Relaxed structures from a DFT study of SiClI3 adsorbed on Si-terminated Mo5Si3(110)

They can include metastable forms and reference structures, such as a clean host or a free molecule. Learned potentials proposed many of the starting structures, and made any amorphous part.

A slab (ClI3Mo30Si25), relaxed in rev-vdW-DF2 with the first 21 atoms held:
59
Lattice="10.0396 0 0 -0.743 10.012 0 0 0 25" pbc="T T F"
Si 9.141 0.834 6
Si 7.344 2.503 6
Si 5.547 4.172 6
Si 3.75 5.84 6
Si 1.953 7.509 6
Si 0.156 9.178 6
Mo 6.842 0.161 7.01
Mo 1.4 1.508 7.01
Mo 3.248 3.498 7.01
Mo 7.846 4.845 7.01
Mo -0.346 6.835 7.01
Mo 4.251 8.183 7.01
Si 4.121 0.834 7.129
Si 0.527 4.172 7.129
Si 6.973 7.509 7.129
Mo 8.93 2.409 8.058
Mo 5.758 2.597 8.058
Mo 5.335 5.746 8.058
Mo 2.164 5.935 8.058
Mo 1.741 9.083 8.058
Mo 8.61 9.272 8.058
Mo 5.002 0.002 9.402
Si 0.78 0.825 9.387
Si 7.47 0.837 9.372
Mo 3.225 1.658 9.424
Mo 1.414 3.34 9.411
Si 3.856 4.192 9.395
Si 7.211 4.176 9.388
Mo -0.368 4.994 9.411
Mo 7.86 6.676 9.425
Si 0.301 7.493 9.395
Si 3.617 7.499 9.408
Mo 6.077 8.326 9.402
Mo 5.717 2.599 10.73
Mo 8.614 9.23 10.73
Mo 8.934 2.413 10.77
Mo 5.364 5.732 10.774
Mo 2.152 5.921 10.815
Mo 1.726 9.11 10.774
Mo 6.845 0.163 11.69
Si 4.153 0.785 11.731
Si 0.529 4.173 11.696
Si 6.921 7.537 11.731
Mo 1.372 1.505 11.832
Mo 3.244 3.424 11.825
Mo 7.845 4.817 11.832
Mo -0.419 6.826 11.825
Mo 4.242 8.172 11.843
Si 9.081 0.787 12.781
Si 7.301 2.439 12.781
Si 5.556 4.112 12.806
Si 3.783 5.746 12.828
Si 1.856 7.536 12.828
Si 0.095 9.182 12.806
I 2.289 2.502 14.315
I 8.774 5.803 14.315
I 4.766 8.736 14.623
Si 3.012 6.846 14.729
Cl 2.472 6.26 16.658

A slab (ClI3Mo30Si25), relaxed in rev-vdW-DF2 with the first 21 atoms held:
59
Lattice="10.0396 0 0 -0.743 10.012 0 0 0 25" pbc="T T F"
Si 9.141 0.834 6
Si 7.344 2.503 6
Si 5.547 4.172 6
Si 3.75 5.84 6
Si 1.953 7.509 6
Si 0.156 9.178 6
Mo 6.842 0.161 7.01
Mo 1.4 1.508 7.01
Mo 3.248 3.498 7.01
Mo 7.846 4.845 7.01
Mo -0.346 6.835 7.01
Mo 4.251 8.183 7.01
Si 4.121 0.834 7.129
Si 0.527 4.172 7.129
Si 6.973 7.509 7.129
Mo 8.93 2.409 8.058
Mo 5.758 2.597 8.058
Mo 5.335 5.746 8.058
Mo 2.164 5.935 8.058
Mo 1.741 9.083 8.058
Mo 8.61 9.272 8.058
Mo 5.01 0.01 9.429
Si 0.768 0.827 9.383
Si 7.464 0.833 9.382
Mo 3.234 1.66 9.391
Mo 1.416 3.348 9.391
Si 3.882 4.181 9.38
Si 7.223 4.176 9.382
Mo -0.361 4.997 9.429
Si 0.278 7.505 9.382
Si 3.631 7.512 9.382
Mo 7.862 6.686 9.464
Mo 6.085 8.335 9.464
Mo 8.924 2.419 10.725
Mo 5.761 2.592 10.73
Mo 2.159 5.937 10.73
Mo 1.752 9.079 10.724
Mo 5.372 5.786 10.759
Mo 8.576 9.236 10.768
Si 4.048 0.902 11.743
Mo 1.403 1.511 11.72
Mo 3.24 3.49 11.711
Si 0.6 4.103 11.743
Mo 6.82 0.178 11.82
Mo 7.869 4.834 11.821
Mo -0.327 6.814 11.82
Mo 4.238 8.205 11.821
Si 6.975 7.511 11.919
Si 9.158 0.864 12.762
Si 7.344 2.507 12.781
Si 5.527 4.156 12.765
Si 3.736 5.82 12.765
Si 1.956 7.509 12.781
Si 0.184 9.197 12.762
I 9.021 5.615 14.263
I 4.932 9.412 14.262
Si 6.987 7.527 14.506
Cl 5.838 6.288 15.796
I 8.434 9.084 15.954

A slab (ClI3Mo30Si25), relaxed in rev-vdW-DF2 with the first 21 atoms held:
59
Lattice="10.0396 0 0 -0.743 10.012 0 0 0 25" pbc="T T F"
Si 9.141 0.834 6
Si 7.344 2.503 6
Si 5.547 4.172 6
Si 3.75 5.84 6
Si 1.953 7.509 6
Si 0.156 9.178 6
Mo 6.842 0.161 7.01
Mo 1.4 1.508 7.01
Mo 3.248 3.498 7.01
Mo 7.846 4.845 7.01
Mo -0.346 6.835 7.01
Mo 4.251 8.183 7.01
Si 4.121 0.834 7.129
Si 0.527 4.172 7.129
Si 6.973 7.509 7.129
Mo 8.93 2.409 8.058
Mo 5.758 2.597 8.058
Mo 5.335 5.746 8.058
Mo 2.164 5.935 8.058
Mo 1.741 9.083 8.058
Mo 8.61 9.272 8.058
Mo 5.011 0.011 9.391
Si 0.777 0.84 9.382
Si 7.477 0.844 9.38
Mo 3.233 1.66 9.428
Si 3.873 4.167 9.381
Si 7.226 4.174 9.382
Mo 7.862 6.685 9.428
Si 0.275 7.508 9.381
Si 3.62 7.502 9.383
Mo 6.085 8.335 9.392
Mo 1.417 3.349 9.464
Mo -0.359 4.998 9.464
Mo 5.753 2.6 10.731
Mo 5.348 5.742 10.724
Mo 1.736 9.095 10.724
Mo 8.612 9.267 10.731
Mo 8.967 2.449 10.759
Mo 2.132 5.9 10.769
Mo 6.834 0.151 11.71
Si 4.194 0.767 11.743
Si 6.9 7.576 11.744
Mo 4.255 8.186 11.721
Mo 1.424 1.498 11.821
Mo 3.269 3.478 11.819
Mo 7.834 4.869 11.822
Mo -0.367 6.854 11.82
Si 0.53 4.174 11.918
Si 9.122 0.82 12.764
Si 7.331 2.482 12.764
Si 5.552 4.173 12.781
Si 3.78 5.86 12.762
Si 1.971 7.542 12.762
Si 0.156 9.183 12.781
I 2.575 2.28 14.262
I 8.531 6.072 14.263
Si 0.546 4.19 14.501
Cl 9.441 2.956 15.794
I 1.999 5.748 15.943

A slab (ClI3Mo30Si25), relaxed in rev-vdW-DF2 with the first 21 atoms held:
59
Lattice="10.0396 0 0 -0.743 10.012 0 0 0 25" pbc="T T F"
Si 9.141 0.834 6
Si 7.344 2.503 6
Si 5.547 4.172 6
Si 3.75 5.84 6
Si 1.953 7.509 6
Si 0.156 9.178 6
Mo 6.842 0.161 7.01
Mo 1.4 1.508 7.01
Mo 3.248 3.498 7.01
Mo 7.846 4.845 7.01
Mo -0.346 6.835 7.01
Mo 4.251 8.183 7.01
Si 4.121 0.834 7.129
Si 0.527 4.172 7.129
Si 6.973 7.509 7.129
Mo 8.93 2.409 8.058
Mo 5.758 2.597 8.058
Mo 5.335 5.746 8.058
Mo 2.164 5.935 8.058
Mo 1.741 9.083 8.058
Mo 8.61 9.272 8.058
Mo 5.008 0.002 9.411
Si 0.766 0.838 9.388
Si 7.45 0.855 9.395
Mo 3.226 1.657 9.411
Mo 1.415 3.339 9.424
Si 3.896 4.156 9.395
Si 7.212 4.162 9.408
Mo -0.367 4.989 9.402
Mo 7.854 6.677 9.402
Si 0.282 7.511 9.373
Si 3.631 7.5 9.388
Mo 6.077 8.333 9.424
Mo 2.169 5.893 10.73
Mo 8.568 9.273 10.73
Mo 8.959 2.395 10.774
Mo 5.747 2.585 10.815
Mo 5.319 5.774 10.774
Mo 1.746 9.088 10.77
Si 4.124 0.836 11.695
Si 0.477 4.199 11.731
Mo -0.343 6.838 11.692
Si 7.004 7.461 11.731
Mo 6.839 0.088 11.825
Mo 1.4 1.48 11.832
Mo 3.176 3.489 11.825
Mo 7.837 4.836 11.84
Mo 4.224 8.18 11.832
Si 9.151 0.774 12.806
Si 7.379 2.409 12.828
Si 5.451 4.199 12.828
Si 3.689 5.846 12.806
Si 1.894 7.463 12.781
Si 0.114 9.115 12.781
I 2.333 2.464 14.316
I 5.137 9.182 14.315
I 8.364 5.403 14.619
Si 6.61 3.512 14.728
Cl 6.083 2.931 16.66

A slab (ClI3Mo30Si25), relaxed in rev-vdW-DF2 with the first 21 atoms held:
59
Lattice="10.0396 0 0 -0.743 10.012 0 0 0 25" pbc="T T F"
Si 9.141 0.834 6
Si 7.344 2.503 6
Si 5.547 4.172 6
Si 3.75 5.84 6
Si 1.953 7.509 6
Si 0.156 9.178 6
Mo 6.842 0.161 7.01
Mo 1.4 1.508 7.01
Mo 3.248 3.498 7.01
Mo 7.846 4.845 7.01
Mo -0.346 6.835 7.01
Mo 4.251 8.183 7.01
Si 4.121 0.834 7.129
Si 0.527 4.172 7.129
Si 6.973 7.509 7.129
Mo 8.93 2.409 8.058
Mo 5.758 2.597 8.058
Mo 5.335 5.746 8.058
Mo 2.164 5.935 8.058
Mo 1.741 9.083 8.058
Mo 8.61 9.272 8.058
Mo 5.004 0.008 9.404
Si 0.787 0.836 9.395
Si 7.447 0.861 9.38
Mo 3.237 1.663 9.429
Mo 1.42 3.347 9.4
Si 3.869 4.2 9.387
Si 7.2 4.176 9.394
Mo 9.668 4.993 9.41
Mo 7.867 6.688 9.439
Si 0.304 7.499 9.394
Si 3.62 7.478 9.381
Mo 6.09 8.326 9.409
Mo 8.603 9.259 10.716
Mo 8.944 2.417 10.754
Mo 5.716 2.604 10.78
Mo 5.366 5.739 10.792
Mo 2.156 5.913 10.8
Mo 1.741 9.126 10.774
Mo 6.838 0.143 11.71
Si 0.562 4.152 11.691
Mo 4.276 8.204 11.684
Si 4.174 0.783 11.772
Mo 3.259 3.488 11.782
Mo 7.886 4.843 11.812
Mo -0.334 6.861 11.838
Si 6.936 7.54 11.797
Mo 1.375 1.522 11.853
Si 9.095 0.817 12.778
Si 7.338 2.473 12.765
Si 3.771 5.876 12.824
Si 1.986 7.584 12.821
Si 0.091 9.19 12.765
Si 5.593 4.173 12.898
I 2.452 2.483 14.289
I 9.037 5.66 14.26
Si 4.557 5.048 14.964
I 2.041 8.168 15.311
Cl 5.816 6.664 15.583
